Relaxed point defects in Mn5Si (C2/m)

Each is one defect in a periodic cell, named by the atoms that it adds and removes. Nearby atoms may have rearranged, and its site needn't be the most stable one. Unless it was free, the lattice is the bulk crystal's, which may come from another functional.

One Mn vacancy (Mn59Si12, net moment 5.3 μB), relaxed in r2SCAN:
71
Lattice="-5.5359 5.568 4.9269 -5.5359 -5.568 4.9269 16.1274 0 0.2789" pbc="T T T"
Mn -0.013 0 0.011
Mn 8.066 0 0.144
Mn 2.428 0 1.005
Mn 10.536 0 1.06
Mn 4.83 0 1.79
Mn 8.925 -1.827 1.862
Mn 12.958 0 1.906
Mn 8.925 1.827 1.862
Si -0.749 0 2.479
Si 3.289 -1.897 2.559
Si 3.289 1.897 2.559
Si 11.354 -1.853 2.712
Si 7.287 0 2.65
Si 11.354 1.853 2.712
Mn -2.344 -1.86 3.296
Mn -2.344 1.86 3.296
Mn 5.69 -1.856 3.448
Mn 5.69 1.856 3.448
Mn 9.746 -3.705 3.521
Mn 9.748 0 3.523
Mn 9.746 3.705 3.521
Mn -3.953 -3.713 4.097
Mn 0.113 -1.837 4.119
Mn -3.937 0 4.073
Mn 0.113 1.837 4.119
Mn -3.953 3.713 4.097
Mn 4.117 -3.733 4.226
Mn 4 0 4.213
Mn 4.117 3.733 4.226
Mn 8.123 -1.838 4.301
Mn 8.123 1.838 4.301
Mn -1.495 -3.702 4.995
Mn -1.443 0 4.959
Mn -1.495 3.702 4.995
Mn 6.563 -3.709 5.141
Mn 2.524 -1.891 5.089
Mn 6.524 0 5.147
Mn 2.524 1.891 5.089
Mn 6.563 3.709 5.141
Mn 10.591 -1.833 5.194
Mn 10.591 1.833 5.194
Mn -3.059 -1.826 5.819
Mn -3.059 1.826 5.819
Mn 0.937 -3.723 5.918
Mn 1.001 0 5.889
Mn 0.937 3.723 5.918
Mn 9.013 -3.694 6.047
Mn 4.968 -1.86 5.982
Mn 4.968 1.86 5.982
Mn 9.013 3.694 6.047
Mn 9 0 6.057
Mn -4.68 -3.69 6.619
Mn -4.691 0 6.623
Mn -4.68 3.69 6.619
Mn -0.637 -1.845 6.688
Mn -0.637 1.845 6.688
Mn 7.398 -1.848 6.842
Mn 3.384 0 6.798
Mn 7.398 1.848 6.842
Si -6.294 -1.842 7.426
Si -6.294 1.842 7.426
Si -2.236 0 7.473
Si 1.78 -1.872 7.587
Si 1.78 1.872 7.587
Si 5.797 0 7.655
Mn -7.903 0 8.248
Mn -3.844 -1.833 8.287
Mn -3.844 1.833 8.287
Mn 0.197 0 8.354
Mn -5.465 0 9.089
Mn 2.607 0 9.234

One Si vacancy (Mn60Si11, net moment 8.9 μB), relaxed in r2SCAN:
71
Lattice="-5.5359 5.568 4.9269 -5.5359 -5.568 4.9269 16.1274 0 0.2789" pbc="T T T"
Mn 8.047 0 0.143
Mn 2.422 0 0.935
Mn 10.495 0 1.046
Mn 8.901 -1.86 1.839
Mn 4.876 0 1.763
Mn 8.901 1.86 1.839
Mn 12.917 0 1.895
Si 3.296 -1.862 2.575
Si 7.312 0 2.638
Si 3.296 1.862 2.575
Si 11.328 -1.862 2.701
Si 11.328 1.862 2.701
Mn -2.377 -1.881 3.307
Mn -2.377 1.881 3.307
Mn 5.722 -1.86 3.436
Mn 1.707 0 3.381
Mn 5.722 1.86 3.436
Mn 9.747 0 3.513
Mn -3.965 -3.72 4.08
Mn 0.041 -1.805 4.114
Mn -3.926 0 4.062
Mn 0.041 1.805 4.114
Mn -3.965 3.72 4.08
Mn 4.102 -3.709 4.23
Mn 4.129 0 4.229
Mn 4.102 3.709 4.23
Mn 8.146 -1.866 4.304
Mn 8.146 1.866 4.304
Mn -1.51 -3.721 5.004
Mn -1.51 0 5.04
Mn -1.51 3.721 5.004
Mn 6.559 -3.71 5.133
Mn 2.529 -1.858 5.069
Mn 6.576 0 5.133
Mn 2.529 1.858 5.069
Mn 6.559 3.71 5.133
Mn 10.598 -1.847 5.198
Mn 10.598 1.847 5.198
Mn -3.075 -1.848 5.844
Mn -3.075 1.848 5.844
Mn 0.942 -3.702 5.899
Mn 0.949 0 5.898
Mn 0.942 3.702 5.899
Mn 4.985 -1.859 5.973
Mn 4.985 1.859 5.973
Mn 9.046 -3.763 6.089
Mn 9.019 0 6.057
Mn 9.046 3.763 6.089
Mn -4.663 -3.687 6.617
Mn -4.679 0 6.621
Mn -4.663 3.687 6.617
Mn -0.649 -1.858 6.709
Mn -0.649 1.858 6.709
Mn 7.415 -1.858 6.83
Mn 3.375 0 6.761
Mn 7.415 1.858 6.83
Si -6.288 -1.866 7.425
Si -6.288 1.866 7.425
Si -2.262 0 7.527
Si 1.776 -1.849 7.565
Si 5.814 0 7.603
Si 1.776 1.849 7.565
Mn -7.896 0 8.23
Mn -3.863 -1.858 8.3
Mn -3.863 1.858 8.3
Mn 4.201 -1.858 8.42
Mn 0.176 0 8.368
Mn 4.201 1.858 8.42
Mn -5.467 0 9.073
Mn 2.602 0 9.231
Mn 5.062 0 10.089
